Relaxed point defects in Mg2SiO4 (Imma)

Each is one defect in a periodic cell, named by the atoms that it adds and removes. Nearby atoms may have rearranged, and its site needn't be the most stable one. Unless it was free, the lattice is the bulk crystal's, which may come from another functional.

One interstitial Li atom (LiMg32O64Si16), relaxed in r2SCAN with the lattice free:
113
Lattice="-5.7057 0 8.3012 5.7057 0 8.3012 17.1172 11.4787 0.0001" pbc="T T T"
O 8.567 5.6 2.018
O 0.022 0.087 2.109
Mg 9.995 7.171 2.063
Mg 15.701 9.993 2.063
O 5.71 2.843 2.348
O 14.273 8.602 2.352
Si 0.018 1.345 3.169
Si 5.704 4.34 3.169
Mg 2.861 2.843 3.941
O 1.368 1.375 4.099
O 4.354 1.375 4.099
O 4.354 4.31 4.099
O 7.082 4.304 4.067
Mg 8.567 5.724 4.117
Mg 14.273 11.44 4.117
O 10.063 7.116 4.207
O 12.786 7.133 4.216
O 12.777 10.048 4.207
O 15.768 10.048 4.207
Mg 14.273 8.593 4.394
Si 11.423 7.094 5.119
Si 17.129 10.07 5.119
O 2.861 2.843 5.968
O 11.42 8.582 5.951
Mg -1.369 1.384 6.13
Mg 7.091 4.301 6.13
Mg 10.043 4.301 6.13
Mg 1.442 1.434 6.236
Mg 4.28 1.434 6.236
Mg 4.28 4.251 6.236
O 5.709 5.83 6.177
O 11.425 5.83 6.177
O 17.131 11.334 6.177
O 8.567 5.819 6.254
O 14.273 11.345 6.254
O 19.978 11.334 6.279
O -0.01 2.843 6.501
O 5.733 2.842 6.501
O 8.567 8.574 6.505
O 14.273 8.589 6.505
Si 8.567 7.077 7.325
Si 14.273 7.095 7.333
Si 14.273 10.087 7.325
Si 19.978 10.069 7.333
Li 8.567 2.842 7.687
Mg 11.42 8.582 8.056
Mg 17.126 8.582 8.056
O 7.207 7.104 8.239
O 9.927 7.104 8.239
O 12.906 7.122 8.237
O 15.639 7.122 8.237
O 9.933 10.041 8.237
O 18.612 10.041 8.237
O 12.913 10.06 8.239
O 15.633 10.06 8.239
Mg 5.724 5.711 8.3
Mg 11.41 5.711 8.3
Mg 11.429 11.453 8.3
Mg 17.116 11.453 8.3
O -1.537 1.42 8.376
O 1.493 1.379 8.356
O 4.229 1.379 8.356
O 7.26 1.42 8.376
O 1.493 4.306 8.356
O 4.229 4.306 8.356
O 7.26 4.265 8.376
O 9.874 4.265 8.376
Mg 0.029 2.842 8.55
Mg 5.694 2.842 8.55
Si 2.861 1.344 9.262
Si 2.861 4.341 9.262
Si -2.845 1.295 9.386
Si 8.567 4.39 9.386
O 2.861 2.842 10.082
O 11.42 8.582 10.097
O 17.126 8.582 10.097
O 8.567 2.842 10.159
O 2.861 0.085 10.319
O -2.845 0.021 10.387
O -0.005 0.086 10.411
O 5.727 5.598 10.411
O 11.407 5.598 10.411
O 8.567 5.664 10.387
Mg 7.137 7.201 10.39
Mg 9.997 7.201 10.39
Mg 12.844 7.171 10.364
Mg 12.843 9.963 10.39
Mg 15.702 9.963 10.39
Mg 18.55 9.993 10.364
O 5.718 2.842 10.649
O 14.273 8.562 10.653
Si -0.001 1.345 11.471
Si 5.724 4.34 11.471
Mg 2.861 2.842 12.166
O 1.376 1.381 12.368
O 4.347 1.381 12.368
O 4.347 4.304 12.368
O 7.074 4.31 12.4
Mg 8.567 5.73 12.483
O 10.054 7.133 12.518
O 12.777 7.115 12.508
O 12.786 10.031 12.518
O 15.76 10.031 12.518
Mg 14.273 11.434 12.483
Mg 14.273 8.571 12.695
Si 11.417 7.094 13.42
Si 17.123 10.07 13.42
O 2.861 2.842 14.243
O 11.42 8.582 14.252
Mg 1.386 1.384 14.431
Mg 7.148 4.251 14.537
O 17.121 11.334 14.478
O 8.567 5.829 14.58
